Relaxed structures from a DFT study of interstitial H in amorphous In-Ga oxide (In:Ga = 1:2)

They can include metastable forms and reference structures, such as a clean host or a free molecule. Learned potentials proposed many of the starting structures, and made any amorphous part.

A periodic cell (Ga48HIn24O108, charge +1), relaxed in r2SCAN:
181
Lattice="13.0655 0 0 0 13.0655 0 0 0 13.0655" pbc="T T T"
O 11.87 0.212 0.035
O 4.277 7.647 0.118
O 7.333 8.903 0.236
Ga 1.833 10.049 0.434
O 7.444 4.113 0.492
O 12.229 8.089 0.504
Ga 7.517 2.273 0.581
O 3.812 2.613 0.699
O 9.313 1.989 0.918
O 1.201 0.719 0.972
O 11.738 5.275 1
O 2.818 5.666 1.102
Ga 0.638 5.199 1.169
O 6.602 6.563 1.34
In 3.312 0.46 1.385
O 11.297 10.954 1.352
O 7.847 12.142 1.391
O 1.872 8.514 1.461
Ga 12.75 12.261 1.48
O 11.751 2.478 1.801
Ga 3.189 3.955 1.775
Ga 3.295 7.375 1.817
O 1.287 11.242 1.821
O 1.364 3.668 1.863
Ga 7.545 5.162 2.016
Ga 9.491 11.292 2.035
Ga 7.25 8.472 2.068
O 5.606 9.441 2.056
O 6.584 1.757 2.157
Ga 12.832 8.029 2.278
O 4.942 12.396 2.337
Ga 10.348 1.509 2.432
O 8.89 9.638 2.48
O 0.595 6.411 2.589
Ga 6.707 12.992 2.628
In 0.556 2.002 2.742
Ga 10.941 5.648 2.694
O 9.224 5.105 2.759
O 11.087 7.488 2.937
O 10.037 12.8 2.932
O 12.698 0.061 3.094
Ga 4.815 10.671 3.12
O 2.596 1.079 3.267
O 4.193 6.91 3.264
O 4.146 3.664 3.354
Ga 5.863 2.892 3.475
O 7.941 7.504 3.476
Ga 1.55 10.463 3.476
O 6.868 4.394 3.58
O 0.12 9.284 3.558
Ga 9.614 8.358 3.803
O 11.843 4.722 3.992
O 3.251 10.158 3.962
O 10.075 2.077 4.194
O 7.589 12.71 4.187
In 0.555 5.776 4.589
O 12.764 2.092 4.741
In 8.305 5.616 4.718
O 5.499 1.673 4.83
O 1.656 4.054 4.763
O 5.548 10.994 4.76
Ga 13.041 0.171 4.906
O 10.23 9.734 4.938
In 9.561 0.215 4.967
Ga 3.919 7.013 5.019
O 0.881 11.406 4.985
In 3.447 0.816 5.103
Ga 11.183 3.362 5.066
Ga 3.435 4.051 5.064
In 12.142 10.284 5.104
O 2.091 7.131 5.273
O 9.692 7.072 5.321
Ga 7.138 11.475 5.538
O 9.575 4.258 5.803
O 4.372 5.372 5.938
O 11.604 12.451 5.859
O 1.419 0.631 6.029
O 4.88 8.253 5.955
O 7.49 9.612 5.977
In 4.206 10.203 6.148
O 6.981 6.331 6.179
O 3.277 2.623 6.289
O 12.599 6.493 6.262
O 8.935 11.84 6.306
Ga 6.496 1.605 6.4
O 8.392 1.526 6.526
In 0.972 2.735 6.458
Ga 6.62 8.088 6.535
O 3.723 12.357 6.538
Ga 10.774 6.774 6.712
O 6.832 3.56 6.788
O 12.064 3.555 6.793
O 12.886 9.382 6.808
In 9.303 9.825 6.897
O 6.553 12.668 6.897
In 1.357 7.952 7.005
Ga 8.673 3.325 7.058
Ga 5.899 5.132 7.134
In 1.718 11.801 7.072
O 2.471 9.808 7.323
O 1.47 4.657 7.52
O 10.377 8.251 7.799
Ga 11.605 12.375 7.801
O 5.406 1.476 7.885
Ga 12.818 5.312 7.887
Ga 5.003 12.587 8.02
Ga 3.909 2.458 8.091
O 10.976 5.633 8.147
O 5.012 10.642 8.122
In 8.456 12.995 8.064
O 3.113 7.294 8.23
O 10.755 10.76 8.222
O 10.522 0.674 8.278
O 6.943 8.307 8.341
Ga 11.862 9.229 8.298
Ga 2.829 5.509 8.407
O 0.223 12.049 8.409
O 0.375 1.957 8.467
O 4.251 4.242 8.502
In 11.499 2.573 8.635
O 9.516 3.277 8.718
O 0.34 7.018 8.663
O 3.006 1.02 8.753
O 6.42 5.684 8.836
O 8.191 11.111 8.966
In 3.231 9.116 9.4
O 7.731 1.115 9.63
Ga 7.543 7.096 9.613
In 6.489 10.041 9.556
Ga 1.538 1.36 9.712
O 12.443 4.331 9.713
O 12.693 9.367 9.898
O 5.32 12.673 9.886
Ga 10.811 5.59 9.999
O 9.063 6.192 10.08
O 2.445 10.966 10.057
Ga 8.819 2.46 10.234
O 2.293 5.149 10.209
In 5.717 4.47 10.338
In 9.694 10.625 10.334
H 2.716 4.277 10.36
Ga 0.284 7.691 10.379
O 8.138 8.863 10.548
In 0.382 11.307 10.459
Ga 6.162 1.096 10.591
O 11.383 11.897 10.607
O 4.966 2.502 10.709
O 4.853 9.4 10.709
O 7.583 3.587 10.943
O 0.895 0.244 10.995
O 2.106 2.752 10.975
O 11.843 6.834 11.036
O 1.984 7.989 11.003
Ga 0.607 4.072 11.115
O 10.275 1.816 11.195
In 4 11.718 11.259
O 6.791 6.488 11.393
Ga 10.601 0.053 11.73
O 10.454 4.646 11.723
O 9.053 12.111 11.836
In 8.454 5.248 11.94
Ga 3.635 2.221 11.968
O 4.546 5.165 11.96
In 2.774 6.358 12.038
O 10.27 9.477 12.006
O 6.093 11.297 12.042
O 12.818 2.803 12.156
Ga 8.726 8.435 12.249
O 3.668 0.413 12.36
O 6.891 1.036 12.381
O 0.864 5.417 12.393
Ga 0.35 1.123 12.494
O 0.324 10.479 12.48
Ga 7.445 12.308 12.666
Ga 11.269 6.602 12.789
Ga 5.657 6.396 12.856
In 5.323 9.547 12.934
In 10.944 3.085 13.012
O 9.439 6.89 12.979
Ga 11.733 9.799 13.023
O 3.477 10.654 13.049

A periodic cell (Ga48HIn24O108, charge +1), relaxed in HSE06:
181
Lattice="13.0655 0 0 0 13.0655 0 0 0 13.0655" pbc="T T T"
O 11.887 0.19 0.024
O 4.284 7.655 0.116
O 7.322 8.886 0.229
Ga 1.82 10.044 0.419
O 7.475 4.106 0.489
O 12.216 8.101 0.511
Ga 7.525 2.27 0.593
O 3.794 2.622 0.697
O 9.315 1.988 0.938
O 1.218 0.739 0.969
O 11.739 5.295 1.004
O 2.833 5.667 1.104
Ga 0.625 5.193 1.183
O 6.602 6.554 1.338
O 11.277 10.959 1.337
In 3.322 0.488 1.396
O 7.847 12.155 1.399
O 1.868 8.514 1.45
Ga 12.73 12.25 1.48
O 11.75 2.466 1.784
Ga 3.186 3.959 1.783
Ga 3.294 7.38 1.807
O 1.26 11.233 1.802
O 1.364 3.681 1.897
Ga 7.55 5.159 2.008
Ga 9.483 11.299 2.037
Ga 7.252 8.484 2.067
O 5.622 9.468 2.056
O 6.581 1.762 2.163
Ga 12.841 8.031 2.273
Ga 10.354 1.506 2.439
O 4.942 12.406 2.353
O 8.889 9.645 2.476
O 0.596 6.414 2.596
Ga 6.705 12.998 2.635
In 0.554 1.991 2.719
Ga 10.943 5.657 2.696
O 9.223 5.134 2.762
O 11.094 7.493 2.933
O 10.034 12.8 2.94
O 12.702 0.06 3.083
Ga 4.821 10.679 3.132
O 2.606 1.08 3.273
O 4.172 6.954 3.272
O 4.148 3.678 3.36
Ga 5.863 2.901 3.481
O 7.945 7.52 3.474
O 0.13 9.291 3.548
Ga 1.552 10.476 3.46
O 6.884 4.39 3.572
Ga 9.621 8.358 3.787
O 11.844 4.731 3.99
O 3.248 10.19 3.955
O 10.095 2.061 4.203
O 7.583 12.703 4.192
In 0.557 5.785 4.594
O 12.784 2.096 4.717
In 8.31 5.629 4.712
O 5.496 1.686 4.836
O 1.66 4.084 4.796
O 5.554 10.972 4.777
Ga 13.034 0.179 4.898
O 10.259 9.735 4.913
In 9.547 0.212 4.964
Ga 3.92 7.023 5.028
O 0.877 11.41 4.973
In 3.439 0.823 5.111
Ga 11.185 3.368 5.054
Ga 3.438 4.059 5.07
In 12.166 10.271 5.099
O 2.095 7.126 5.304
O 9.704 7.069 5.313
Ga 7.133 11.479 5.554
O 9.565 4.253 5.79
O 4.388 5.375 5.931
O 11.608 12.448 5.852
O 1.411 0.631 6.022
O 4.882 8.26 5.965
O 7.502 9.618 6.011
O 6.99 6.337 6.175
In 4.213 10.209 6.169
O 3.269 2.625 6.281
O 12.601 6.479 6.262
O 8.935 11.844 6.308
Ga 6.495 1.609 6.402
In 0.968 2.738 6.447
O 8.39 1.524 6.525
Ga 6.622 8.091 6.537
O 3.715 12.367 6.539
Ga 10.784 6.769 6.706
O 12.06 3.54 6.773
O 6.837 3.56 6.797
O 12.895 9.371 6.8
In 9.343 9.826 6.844
O 6.561 12.684 6.9
Ga 8.675 3.321 7.05
In 1.378 7.965 7.021
In 1.712 11.798 7.046
Ga 5.914 5.137 7.129
O 2.481 9.82 7.335
O 1.465 4.645 7.544
O 10.393 8.26 7.766
Ga 11.604 12.368 7.789
O 5.391 1.48 7.872
Ga 12.827 5.322 7.89
Ga 5.009 12.599 8.023
Ga 3.901 2.468 8.079
O 5.043 10.669 8.104
In 8.46 12.996 8.067
O 10.99 5.636 8.15
O 10.746 10.757 8.208
O 10.527 0.665 8.275
O 3.102 7.296 8.266
O 6.923 8.279 8.348
Ga 11.865 9.24 8.287
Ga 2.817 5.507 8.432
O 0.222 12.023 8.39
O 0.363 1.953 8.453
O 4.238 4.242 8.509
In 11.498 2.573 8.599
O 9.523 3.257 8.708
O 0.353 7.018 8.657
O 2.995 1.05 8.757
O 6.416 5.67 8.84
O 8.175 11.147 9.01
In 3.213 9.097 9.454
In 6.493 10.018 9.517
O 7.721 1.121 9.621
Ga 7.545 7.08 9.616
Ga 1.524 1.37 9.704
O 12.437 4.318 9.716
O 12.704 9.357 9.88
O 5.292 12.697 9.896
Ga 10.817 5.574 10.005
O 9.072 6.181 10.072
O 2.441 10.94 10.097
Ga 8.815 2.457 10.229
O 2.287 5.132 10.226
In 5.713 4.461 10.337
In 9.673 10.628 10.343
H 2.689 4.253 10.369
Ga 0.281 7.684 10.372
In 0.378 11.302 10.45
O 8.138 8.861 10.534
Ga 6.162 1.099 10.596
O 11.372 11.877 10.607
O 4.97 2.506 10.736
O 4.867 9.422 10.695
O 7.583 3.596 10.922
O 0.885 0.24 10.978
O 2.093 2.742 10.986
O 11.859 6.808 11.046
O 1.978 7.952 11.012
Ga 0.589 4.06 11.128
O 10.242 1.791 11.218
In 4.004 11.72 11.27
O 6.816 6.495 11.397
Ga 10.6 0.034 11.732
O 10.444 4.617 11.723
O 4.564 5.196 11.942
In 8.46 5.239 11.927
O 9.056 12.096 11.863
Ga 3.625 2.208 11.97
In 2.775 6.333 12.049
O 10.26 9.469 11.995
O 12.802 2.778 12.149
O 6.068 11.321 12.087
Ga 8.713 8.426 12.234
O 3.663 0.409 12.379
O 6.909 1.042 12.381
O 0.879 5.384 12.412
Ga 0.361 1.108 12.489
O 0.312 10.46 12.462
Ga 7.443 12.313 12.675
Ga 5.67 6.419 12.847
Ga 11.268 6.616 12.796
In 5.321 9.559 12.942
In 10.932 3.052 12.996
O 9.441 6.885 12.951
Ga 11.719 9.802 13.013
O 3.465 10.63 13.031

A periodic cell (Ga48HIn24O108, charge +1), relaxed in r2SCAN:
181
Lattice="13.0655 0 0 0 13.0655 0 0 0 13.0655" pbc="T T T"
O 11.885 0.261 0.048
O 4.289 7.633 0.107
O 7.332 8.886 0.209
Ga 1.828 10.008 0.401
O 7.478 4.11 0.504
O 12.231 8.07 0.493
Ga 7.57 2.272 0.598
O 3.842 2.579 0.75
O 9.375 1.995 0.891
O 1.217 0.745 0.989
O 11.747 5.256 0.998
O 2.86 5.636 1.095
Ga 0.659 5.178 1.169
O 6.624 6.556 1.332
O 11.327 10.969 1.333
In 3.317 0.444 1.407
O 1.88 8.486 1.443
O 7.859 12.123 1.424
Ga 12.768 12.297 1.481
O 11.794 2.514 1.798
Ga 3.224 3.944 1.806
Ga 3.305 7.344 1.806
O 1.29 11.239 1.761
O 1.397 3.666 1.892
Ga 7.572 5.164 2.024
Ga 7.274 8.461 2.039
Ga 9.522 11.291 2.023
O 5.632 9.435 2.052
O 6.64 1.774 2.185
Ga 12.878 8.006 2.252
O 4.968 12.404 2.345
Ga 10.41 1.504 2.41
O 8.933 9.619 2.416
O 0.623 6.384 2.59
Ga 6.73 13.006 2.641
Ga 10.981 5.627 2.695
In 0.574 2.015 2.77
O 9.256 5.104 2.764
O 11.13 7.466 2.927
O 10.048 12.807 2.912
O 12.679 0.106 3.088
Ga 4.854 10.673 3.112
O 2.594 1.045 3.294
O 4.189 6.886 3.27
O 4.168 3.646 3.397
O 7.982 7.508 3.447
Ga 1.567 10.477 3.424
Ga 5.901 2.907 3.5
O 0.173 9.247 3.538
O 6.894 4.42 3.6
Ga 9.662 8.366 3.745
O 3.271 10.167 3.922
O 11.882 4.705 4.004
O 10.121 2.078 4.176
O 7.611 12.722 4.197
In 0.593 5.772 4.595
In 8.365 5.654 4.705
O 12.821 2.073 4.783
O 1.698 4.053 4.804
O 10.266 9.784 4.845
O 5.562 11.001 4.764
Ga 0.073 0.13 4.914
In 9.596 0.224 4.948
O 5.527 1.693 4.862
O 0.881 11.436 4.861
Ga 3.942 7.003 5.031
In 12.188 10.329 5.03
In 3.473 0.809 5.107
Ga 11.209 3.347 5.072
Ga 3.472 4.043 5.12
O 2.114 7.134 5.284
O 9.725 7.137 5.31
Ga 7.156 11.486 5.536
O 9.602 4.271 5.791
O 11.626 12.478 5.829
O 4.453 5.358 5.948
O 4.872 8.289 5.932
O 7.503 9.639 6.008
O 1.472 0.605 6.108
In 4.127 10.239 6.087
O 7.063 6.411 6.175
O 3.3 2.603 6.341
O 12.607 6.489 6.257
O 8.971 11.851 6.29
Ga 6.524 1.631 6.431
O 8.424 1.543 6.535
In 0.99 2.718 6.487
Ga 6.594 8.147 6.557
O 3.842 12.403 6.555
Ga 10.804 6.855 6.703
O 12.78 9.324 6.739
O 12.049 3.512 6.833
O 6.868 3.577 6.808
In 9.37 9.836 6.794
In 1.352 8.09 6.926
O 6.63 12.688 6.899
Ga 8.726 3.335 7.062
Ga 6.003 5.197 7.059
O 2.423 9.951 7.306
O 1.427 4.649 7.526
In 1.996 12.1 7.566
Ga 11.628 12.396 7.734
Ga 12.717 5.192 7.78
O 10.366 8.298 7.813
O 5.424 1.456 7.923
Ga 5.143 12.531 8.021
Ga 3.854 2.295 8.122
O 10.959 5.698 8.13
O 5.031 10.608 8.086
In 8.519 12.996 8.065
O 3.098 7.419 8.179
O 10.724 10.82 8.206
O 10.559 0.68 8.278
Ga 11.833 9.33 8.281
O 6.843 8.258 8.38
O 0.179 12.003 8.434
O 0.418 1.949 8.517
Ga 2.22 5.891 8.632
O 2.917 0.819 8.748
O 9.549 3.294 8.727
O 0.514 6.891 8.673
In 11.527 2.529 8.757
O 6.309 5.618 8.826
O 3.983 3.974 8.87
O 8.164 11.15 9.004
In 3.233 9.192 9.351
O 7.77 1.107 9.635
H 3.272 4.109 9.56
Ga 7.498 7.049 9.614
In 6.497 10.025 9.562
O 12.424 4.329 9.702
Ga 1.534 1.352 9.81
O 12.774 9.342 9.809
O 2.451 11.105 9.911
O 5.376 12.634 9.891
Ga 10.812 5.585 9.981
O 9.036 6.154 10.045
Ga 8.839 2.468 10.231
O 2.21 5.145 10.284
In 5.703 4.39 10.367
Ga 0.306 7.68 10.373
In 9.658 10.642 10.353
O 8.137 8.855 10.533
In 0.353 11.297 10.475
Ga 6.228 1.038 10.633
O 4.815 9.487 10.703
O 11.369 11.859 10.653
O 5.034 2.415 10.802
O 0.852 0.212 11.042
O 2.139 2.648 11.041
O 7.604 3.579 10.957
O 11.836 6.861 10.996
O 2.009 8.011 10.985
O 10.341 1.824 11.138
Ga 0.742 4.122 11.057
In 4.019 11.71 11.254
O 6.787 6.479 11.378
Ga 10.622 0.064 11.748
O 10.47 4.678 11.723
In 8.459 5.249 11.94
O 9.071 12.125 11.874
Ga 3.672 2.191 12.017
O 4.576 5.125 11.99
In 2.782 6.314 12.008
O 10.271 9.471 11.997
O 12.867 2.859 12.11
O 6.1 11.299 12.085
Ga 8.734 8.422 12.231
O 3.681 0.374 12.39
O 6.944 1.017 12.42
O 0.836 5.459 12.421
O 0.33 10.402 12.429
Ga 0.377 1.185 12.514
Ga 7.463 12.287 12.708
Ga 11.291 6.572 12.763
Ga 5.663 6.377 12.857
In 5.32 9.537 12.936
In 11.006 3.123 13.001
O 9.456 6.886 12.961
Ga 11.731 9.782 13.022
O 3.463 10.619 13.006

A periodic cell (Ga48HIn24O108, charge +1), relaxed in HSE06:
181
Lattice="13.0655 0 0 0 13.0655 0 0 0 13.0655" pbc="T T T"
O 11.897 0.24 0.038
O 4.295 7.643 0.104
O 7.326 8.878 0.208
Ga 1.817 10.005 0.393
O 7.508 4.103 0.498
O 12.22 8.078 0.502
Ga 7.58 2.267 0.612
O 3.819 2.588 0.742
O 9.377 1.995 0.916
O 1.229 0.756 0.983
O 11.747 5.273 1
O 2.882 5.636 1.093
Ga 0.643 5.169 1.179
O 6.623 6.549 1.327
O 11.309 10.973 1.323
In 3.327 0.472 1.416
O 1.878 8.487 1.438
O 7.861 12.136 1.435
Ga 12.752 12.288 1.48
O 1.264 11.229 1.749
O 11.795 2.505 1.78
Ga 3.221 3.949 1.81
Ga 3.306 7.347 1.794
O 1.398 3.681 1.924
Ga 7.577 5.163 2.011
Ga 7.275 8.475 2.042
Ga 9.517 11.298 2.029
O 5.644 9.461 2.053
O 6.633 1.777 2.19
Ga 12.887 8.007 2.251
Ga 10.42 1.502 2.419
O 8.929 9.631 2.427
O 4.966 12.416 2.365
O 0.624 6.385 2.594
Ga 6.729 13.011 2.65
In 0.572 2.007 2.745
Ga 10.981 5.638 2.695
O 9.253 5.132 2.764
O 11.135 7.473 2.925
O 10.046 12.808 2.925
O 12.678 0.114 3.073
Ga 4.856 10.681 3.125
O 2.604 1.053 3.295
O 4.164 6.929 3.28
O 4.17 3.66 3.4
O 7.983 7.522 3.445
Ga 1.568 10.485 3.414
Ga 5.9 2.914 3.504
O 0.185 9.247 3.535
O 6.907 4.415 3.586
Ga 9.666 8.365 3.738
O 3.269 10.203 3.926
O 11.882 4.717 3.999
O 10.141 2.066 4.186
O 7.606 12.722 4.206
In 0.592 5.788 4.598
In 8.365 5.66 4.695
O 12.84 2.082 4.761
O 1.701 4.089 4.832
O 10.295 9.774 4.841
O 5.575 10.977 4.777
O 0.864 11.444 4.841
Ga 0.059 0.139 4.902
In 9.586 0.223 4.949
O 5.524 1.709 4.869
Ga 3.939 7.015 5.04
In 12.21 10.312 5.035
In 3.471 0.817 5.105
Ga 11.21 3.358 5.058
Ga 3.474 4.052 5.124
O 2.115 7.136 5.319
O 9.727 7.127 5.301
Ga 7.155 11.491 5.551
O 9.593 4.265 5.779
O 11.629 12.482 5.83
O 4.461 5.362 5.946
O 4.874 8.293 5.949
O 7.516 9.645 6.039
O 1.468 0.608 6.088
In 4.147 10.247 6.109
O 7.064 6.408 6.166
O 3.288 2.605 6.332
O 12.596 6.476 6.251
O 8.973 11.857 6.293
Ga 6.523 1.632 6.434
O 8.422 1.542 6.536
In 0.988 2.727 6.467
O 3.842 12.416 6.548
Ga 6.603 8.144 6.552
Ga 10.801 6.845 6.697
O 12.807 9.324 6.744
O 12.052 3.515 6.811
O 6.872 3.576 6.814
In 9.398 9.843 6.763
In 1.385 8.119 6.947
O 6.638 12.702 6.905
Ga 8.725 3.331 7.054
Ga 6.012 5.197 7.057
O 2.445 9.976 7.318
O 1.42 4.649 7.543
In 1.983 12.11 7.523
Ga 11.632 12.39 7.731
Ga 12.717 5.2 7.769
O 10.38 8.306 7.779
O 5.41 1.457 7.912
Ga 5.148 12.542 8.027
Ga 3.837 2.281 8.108
O 10.965 5.699 8.134
O 5.068 10.634 8.071
In 8.524 12.998 8.069
O 3.076 7.437 8.223
O 10.728 10.814 8.19
O 10.566 0.673 8.283
Ga 11.837 9.329 8.272
O 6.848 8.23 8.377
O 0.19 12.002 8.429
O 0.411 1.951 8.492
Ga 2.196 5.898 8.65
O 2.893 0.812 8.728
In 11.53 2.535 8.706
O 9.555 3.272 8.716
O 0.506 6.898 8.668
O 6.301 5.605 8.83
O 3.979 3.944 8.88
O 8.158 11.179 9.041
In 3.214 9.179 9.419
H 3.261 4.094 9.549
In 6.507 9.999 9.519
O 7.763 1.112 9.629
Ga 7.502 7.028 9.613
O 12.415 4.311 9.7
Ga 1.512 1.342 9.79
O 12.774 9.333 9.8
O 5.35 12.66 9.902
Ga 10.819 5.567 9.988
O 9.045 6.144 10.038
O 2.447 11.068 9.972
Ga 8.839 2.464 10.227
O 2.204 5.129 10.287
In 5.695 4.374 10.36
Ga 0.298 7.675 10.372
In 9.641 10.641 10.37
O 8.142 8.863 10.521
In 0.347 11.29 10.472
Ga 6.232 1.041 10.642
O 4.843 9.501 10.69
O 11.357 11.841 10.651
O 5.04 2.416 10.834
O 7.603 3.59 10.927
O 0.834 0.207 11.025
O 2.126 2.623 11.032
O 11.851 6.833 11.009
O 2 7.972 10.993
Ga 0.732 4.105 11.058
O 10.303 1.802 11.173
In 4.027 11.711 11.269
O 6.82 6.502 11.387
O 10.458 4.649 11.723
Ga 10.619 0.045 11.75
In 8.463 5.239 11.926
O 9.074 12.106 11.9
Ga 3.656 2.173 12.013
O 4.597 5.162 11.961
In 2.782 6.285 12.012
O 10.261 9.459 11.995
O 12.857 2.837 12.103
O 6.074 11.325 12.135
Ga 8.719 8.412 12.218
O 3.673 0.366 12.41
O 6.967 1.022 12.419
O 0.859 5.419 12.435
O 0.317 10.386 12.419
Ga 0.383 1.169 12.508
Ga 7.462 12.291 12.72
Ga 5.676 6.404 12.844
Ga 11.286 6.585 12.773
O 9.454 6.878 12.936
In 5.321 9.548 12.945
In 10.996 3.091 12.983
Ga 11.717 9.783 13.02
O 3.453 10.593 12.99

A periodic cell (Ga48HIn24O108, charge +1), relaxed in r2SCAN:
181
Lattice="13.0655 0 0 0 13.0655 0 0 0 13.0655" pbc="T T T"
Ga 11.732 9.784 0.034
O 4.3 7.682 0.114
O 7.383 8.947 0.271
O 7.477 4.108 0.51
O 12.228 8.073 0.543
Ga 1.896 10.049 0.462
Ga 7.537 2.269 0.601
O 3.931 2.599 0.778
O 1.272 0.788 0.902
O 9.337 1.963 0.906
O 11.709 5.284 1.06
O 2.896 5.679 1.11
Ga 0.604 5.21 1.218
O 6.63 6.581 1.346
O 11.329 11.039 1.33
Ga 12.842 12.359 1.349
In 3.357 0.456 1.421
O 7.887 12.143 1.392
O 1.953 8.587 1.574
O 11.749 2.534 1.807
Ga 3.232 3.967 1.769
Ga 3.356 7.389 1.817
O 1.369 11.312 1.797
O 1.4 3.697 1.864
Ga 7.532 5.158 2.028
Ga 9.54 11.315 2.041
Ga 7.275 8.492 2.088
O 5.628 9.454 2.063
O 6.629 1.753 2.186
Ga 12.797 8.026 2.313
Ga 10.384 1.513 2.428
O 4.978 12.392 2.37
O 8.939 9.666 2.519
O 0.619 6.443 2.611
Ga 6.743 12.982 2.633
In 0.573 2.004 2.654
Ga 10.915 5.662 2.733
O 9.2 5.133 2.798
O 12.716 0.081 3.018
O 11.083 7.5 2.998
O 10.049 12.823 2.959
Ga 4.838 10.668 3.145
O 2.588 1.065 3.291
O 4.244 6.941 3.281
O 4.15 3.663 3.377
Ga 1.589 10.435 3.408
Ga 5.862 2.884 3.479
O 7.929 7.554 3.526
O 0.114 9.317 3.543
O 6.853 4.399 3.593
Ga 9.61 8.391 3.857
O 11.837 4.764 4.043
O 3.272 10.185 3.999
O 10.076 2.1 4.188
O 7.603 12.72 4.208
O 12.791 2.12 4.647
In 0.554 5.843 4.602
In 8.277 5.644 4.731
Ga 13.063 0.201 4.835
O 5.482 1.683 4.849
O 1.693 4.153 4.774
O 5.609 10.957 4.772
O 0.899 11.43 4.904
In 9.555 0.254 4.971
Ga 3.954 7.026 5.03
O 10.255 9.736 5.012
In 3.433 0.816 5.128
Ga 11.15 3.378 5.067
Ga 3.475 4.068 5.079
In 12.156 10.307 5.098
O 9.683 7.079 5.343
O 2.12 7.165 5.282
Ga 7.172 11.488 5.567
O 9.557 4.282 5.812
O 4.413 5.384 5.932
O 11.667 12.473 5.857
O 4.912 8.238 6.01
O 7.538 9.636 6.044
O 1.374 0.644 6.063
O 7.016 6.343 6.248
In 4.287 10.202 6.183
O 3.232 2.638 6.305
In 0.958 2.798 6.288
O 12.611 6.52 6.295
O 8.978 11.887 6.329
Ga 6.482 1.617 6.415
O 8.388 1.556 6.539
O 3.695 12.328 6.522
Ga 6.661 8.107 6.581
Ga 10.764 6.774 6.722
O 12.034 3.429 6.787
O 6.796 3.575 6.812
O 13.038 9.537 6.841
In 1.673 11.642 6.916
O 6.566 12.696 6.906
In 1.433 7.95 7.037
In 9.34 9.886 6.986
Ga 8.634 3.363 7.059
Ga 5.881 5.16 7.166
O 2.56 9.771 7.37
O 1.411 4.597 7.627
O 10.447 8.277 7.797
Ga 11.658 12.417 7.789
O 5.357 1.481 7.873
Ga 12.82 5.391 7.961
Ga 4.985 12.606 8.02
Ga 3.858 2.453 8.123
O 10.963 5.613 8.143
O 5.088 10.682 8.119
In 8.476 13.036 8.076
O 10.911 10.782 8.197
O 10.597 0.73 8.277
O 3.063 7.224 8.334
Ga 11.961 9.187 8.291
O 6.94 8.329 8.393
O 0.38 12.337 8.42
O 4.205 4.221 8.541
O 0.465 2.126 8.608
Ga 2.744 5.434 8.645
In 11.412 2.663 8.688
O 9.43 3.313 8.732
O 0.251 7.145 8.658
O 3.027 0.954 8.752
H 0.843 2.987 8.867
O 6.364 5.699 8.882
O 8.292 11.106 8.922
Ga 1.389 0.68 9.341
In 3.221 9.073 9.481
O 7.702 1.119 9.635
Ga 7.513 7.104 9.645
In 6.532 10.1 9.591
O 12.444 4.342 9.704
O 12.714 9.371 9.932
O 5.33 12.66 9.888
Ga 10.799 5.607 10.018
O 9.052 6.208 10.07
O 2.431 10.966 10.072
Ga 8.761 2.478 10.256
In 5.646 4.426 10.331
O 2.107 5.169 10.332
Ga 0.308 7.682 10.438
In 9.742 10.645 10.371
Ga 6.146 1.071 10.633
O 8.188 8.936 10.563
In 0.378 11.22 10.594
O 11.427 11.926 10.555
O 4.94 2.465 10.714
O 4.867 9.444 10.712
O 0.917 0.152 10.983
O 7.542 3.62 10.961
O 11.835 6.854 11.04
O 10.276 1.847 11.123
O 1.989 8.027 11.077
Ga 0.752 4.126 11.17
In 4.021 11.714 11.263
O 1.993 2.601 11.438
O 6.842 6.613 11.438
Ga 10.707 0.105 11.715
O 10.44 4.688 11.746
O 9.139 12.166 11.832
In 8.435 5.278 11.95
Ga 3.664 2.207 12.037
O 4.602 5.189 11.973
In 2.766 6.295 12.033
O 10.3 9.493 12.04
O 6.2 11.28 11.986
O 12.728 2.897 12.064
Ga 0.642 1.376 12.341
Ga 8.745 8.446 12.256
O 3.796 0.386 12.418
O 6.931 1.034 12.39
O 0.795 5.514 12.49
O 0.341 10.438 12.563
Ga 7.521 12.312 12.659
Ga 11.279 6.565 12.797
Ga 5.671 6.438 12.861
In 5.378 9.566 12.937
O 12.015 0.325 13.006
In 10.938 3.078 12.996
O 9.454 6.905 12.989
O 3.529 10.65 13.041
